Relaxed structures: Fm-3m Au(111) on R-3c NdAlO3(11-20)

11 cells of Au(111) on 2 of NdAlO3(11-20), with [2-31] along [2-201]; the film is strained by +1.8% and −3.5% in the plane and +1.2% along its normal. The learned potential PET-MAD placed the film on the substrate, for up to three pairs of terminations. DFT then relaxed up to 6 Å on each side of the interface, with the rest of the substrate held and the rest of the film rigid, and the same atoms of each slab alone.

The interface (Al28Au55Nd28O84), relaxed in r2SCAN+rVV10:
195
Lattice="-0.0807 7.4897 0 -10.5525 0 0 0 0 43.2" pbc="T T F"
O -6.935 0.033 6.529
O -1.659 0.033 6.529
O -8.94 3.714 6.527
O -3.663 3.714 6.527
O -10.611 5.619 7.394
Nd -7.976 5.621 7.45
O -5.334 5.619 7.394
Nd -2.7 5.621 7.45
Nd -7.936 1.874 7.519
Nd -2.66 1.874 7.519
O -5.298 1.87 7.596
O -0.021 1.87 7.596
Al -10.387 3.769 7.638
Al -5.111 3.769 7.638
Al -5.565 7.466 7.638
Al -0.289 7.466 7.638
O -6.729 3.815 8.671
O -1.453 3.815 8.671
O -9.225 7.42 8.679
O -3.949 7.42 8.679
O -9.405 3.821 9.146
O -4.129 3.821 9.146
O -6.548 7.41 9.146
O -1.272 7.41 9.146
O -7.933 1.873 10.1
O -2.656 1.873 10.1
Nd -5.297 1.873 10.236
Nd -0.02 1.873 10.236
Al -7.923 0.01 10.259
Al -2.647 0.01 10.259
Al -7.947 3.734 10.259
Al -2.671 3.734 10.259
Nd -5.337 5.619 10.273
Nd -0.06 5.619 10.273
O -7.976 5.616 10.405
O -2.7 5.616 10.405
O -9.352 0.128 11.48
O -4.076 0.128 11.48
O -6.517 3.617 11.478
O -1.241 3.617 11.478
O -6.72 0.13 11.754
O -1.444 0.13 11.754
O -9.15 3.613 11.755
O -3.873 3.613 11.755
O -5.337 5.617 12.702
O -0.06 5.617 12.702
Al -5.276 0 12.953
Al 0 0 12.953
Nd -7.934 1.872 12.953
Nd -2.658 1.872 12.953
Al -5.317 3.745 12.953
Al -0.04 3.745 12.953
Nd -7.975 5.617 12.953
Nd -2.699 5.617 12.953
O -5.296 1.872 13.204
O -0.02 1.872 13.204
O -6.762 3.921 14.157
O -1.486 3.921 14.157
O -9.188 7.313 14.157
O -3.912 7.313 14.157
O -9.4 3.921 14.407
O -4.124 3.921 14.407
O -6.55 7.313 14.407
O -1.273 7.313 14.407
O -7.934 1.872 15.36
O -2.658 1.872 15.36
Al -7.914 0 15.611
Al -2.638 0 15.611
Nd -5.296 1.872 15.611
Nd -0.02 1.872 15.611
Al -7.955 3.745 15.611
Al -2.678 3.745 15.611
Nd -5.337 5.617 15.611
Nd -0.06 5.617 15.611
O -7.975 5.617 15.862
O -2.699 5.617 15.862
O -9.36 0.177 16.815
O -4.083 0.177 16.815
O -6.509 3.568 16.815
O -1.233 3.568 16.815
O -6.722 0.177 17.066
O -1.445 0.177 17.066
O -9.147 3.568 17.066
O -3.871 3.568 17.066
O -5.337 5.617 18.019
O -0.06 5.617 18.019
Al -5.276 0 18.269
Al 0 0 18.269
Nd -7.934 1.872 18.269
Nd -2.658 1.872 18.269
Al -5.317 3.745 18.269
Al -0.04 3.745 18.269
Nd -7.975 5.617 18.269
Nd -2.699 5.617 18.269
O -5.296 1.872 18.52
O -0.02 1.872 18.52
O -6.811 3.895 19.421
O -1.535 3.893 19.421
O -9.138 7.339 19.42
O -3.862 7.341 19.421
O -9.437 3.887 19.784
O -4.158 3.886 19.777
O -6.513 7.348 19.784
O -1.239 7.348 19.777
O -7.935 1.872 20.757
O -2.659 1.872 20.776
Nd -10.565 1.871 20.921
Nd -5.304 1.873 20.92
Al -7.951 3.754 20.946
Al -2.674 3.758 20.941
Al -7.998 7.48 20.946
Al -2.723 7.475 20.941
Nd -5.332 5.619 20.957
Nd -0.066 5.615 20.958
O -2.699 5.617 21.146
O -7.974 5.617 21.15
O -9.429 0.086 21.993
O -4.157 0.1 21.999
O -1.16 3.644 21.998
O -6.44 3.656 21.995
O -1.488 0.076 22.545
O -3.828 3.667 22.547
O -6.773 0.1 22.573
O -9.096 3.646 22.573
Al -10.406 0.014 23.51
Al -5.129 0.035 23.536
Al -5.462 3.728 23.51
Al -0.188 3.707 23.536
O -5.322 5.626 23.463
O -0.077 5.607 23.463
Nd -7.975 5.618 23.626
Nd -2.698 5.614 23.646
O -5.29 1.887 23.705
Nd -2.658 1.871 23.672
O -0.025 1.855 23.701
Nd -7.936 1.871 23.782
O -6.908 3.816 24.594
O -1.677 3.761 24.578
O -9.04 7.418 24.593
O -3.718 7.468 24.577
Au -9.807 3.83 26.731
Au -6.102 7.272 26.731
Au -3.075 0.403 26.843
Au -5.033 2.446 26.837
Au -2.205 3.181 26.845
Au -6.946 4.552 26.84
Au -1.209 5.91 26.826
Au -8.974 6.548 26.837
Au -0.256 1.161 26.851
Au -7.907 1.804 26.947
Au -4.141 5.178 26.85
Au -1.502 0.07 29.239
Au -3.413 2.117 29.221
Au -10.174 5.513 29.236
Au -7.313 6.188 29.209
Au -9.185 0.74 29.297
Au -6.287 1.413 29.274
Au -0.548 2.808 29.254
Au -8.244 3.473 29.265
Au -5.379 4.142 29.271
Au -2.494 4.842 29.265
Au -4.451 6.867 29.255
Au -7.564 0.398 31.633
Au -4.693 1.079 31.633
Au -1.823 1.759 31.633
Au -9.504 2.44 31.633
Au -6.634 3.121 31.633
Au -3.763 3.802 31.633
Au -0.893 4.483 31.633
Au -8.575 5.164 31.633
Au -5.704 5.845 31.633
Au -2.833 6.526 31.633
Au -10.515 7.207 31.633
Au -3.085 0.625 34.037
Au -0.214 1.306 34.037
Au -7.896 1.986 34.037
Au -5.026 2.667 34.037
Au -2.155 3.348 34.037
Au -9.837 4.029 34.037
Au -6.966 4.71 34.037
Au -4.096 5.391 34.037
Au -1.225 6.072 34.037
Au -8.907 6.753 34.037
Au -6.036 7.433 34.037
Au -1.478 0.181 36.503
Au -9.159 0.862 36.503
Au -6.289 1.543 36.503
Au -3.418 2.224 36.503
Au -0.548 2.904 36.503
Au -8.229 3.585 36.503
Au -5.359 4.266 36.503
Au -2.488 4.947 36.503
Au -10.17 5.628 36.503
Au -7.3 6.309 36.503
Au -4.429 6.99 36.503

The strained slab of Fm-3m Au(111) alone (Au55), relaxed in r2SCAN+rVV10:
55
Lattice="-0.0807 7.4897 0 -10.5525 0 0 0 0 23.04" pbc="T T F"
Au -3.096 0.405 6.686
Au -0.225 1.086 6.687
Au -7.909 1.767 6.686
Au -5.037 2.448 6.687
Au -2.167 3.128 6.686
Au -9.848 3.811 6.687
Au -6.979 4.492 6.687
Au -4.107 5.171 6.687
Au -1.235 5.852 6.686
Au -8.918 6.534 6.678
Au -6.049 7.214 6.686
Au -1.48 0.008 9.142
Au -9.163 0.688 9.141
Au -6.293 1.369 9.142
Au -3.422 2.051 9.142
Au -0.55 2.732 9.142
Au -8.233 3.413 9.142
Au -5.363 4.094 9.142
Au -2.491 4.774 9.142
Au -10.172 5.457 9.141
Au -7.304 6.136 9.141
Au -4.433 6.817 9.142
Au -7.556 0.287 11.524
Au -4.686 0.967 11.524
Au -1.815 1.648 11.524
Au -9.497 2.329 11.524
Au -6.627 3.01 11.524
Au -3.756 3.691 11.524
Au -0.885 4.372 11.524
Au -8.567 5.053 11.524
Au -5.697 5.734 11.524
Au -2.826 6.415 11.524
Au -10.508 7.095 11.524
Au -3.078 0.514 13.927
Au -0.207 1.194 13.927
Au -7.889 1.875 13.927
Au -5.018 2.556 13.927
Au -2.148 3.237 13.927
Au -9.829 3.918 13.927
Au -6.959 4.599 13.927
Au -4.088 5.28 13.927
Au -1.218 5.961 13.927
Au -8.899 6.641 13.927
Au -6.029 7.322 13.927
Au -1.47 0.07 16.393
Au -9.152 0.751 16.393
Au -6.282 1.431 16.393
Au -3.411 2.112 16.393
Au -0.54 2.793 16.393
Au -8.222 3.474 16.393
Au -5.352 4.155 16.393
Au -2.481 4.836 16.393
Au -10.163 5.517 16.393
Au -7.292 6.198 16.393
Au -4.422 6.879 16.393
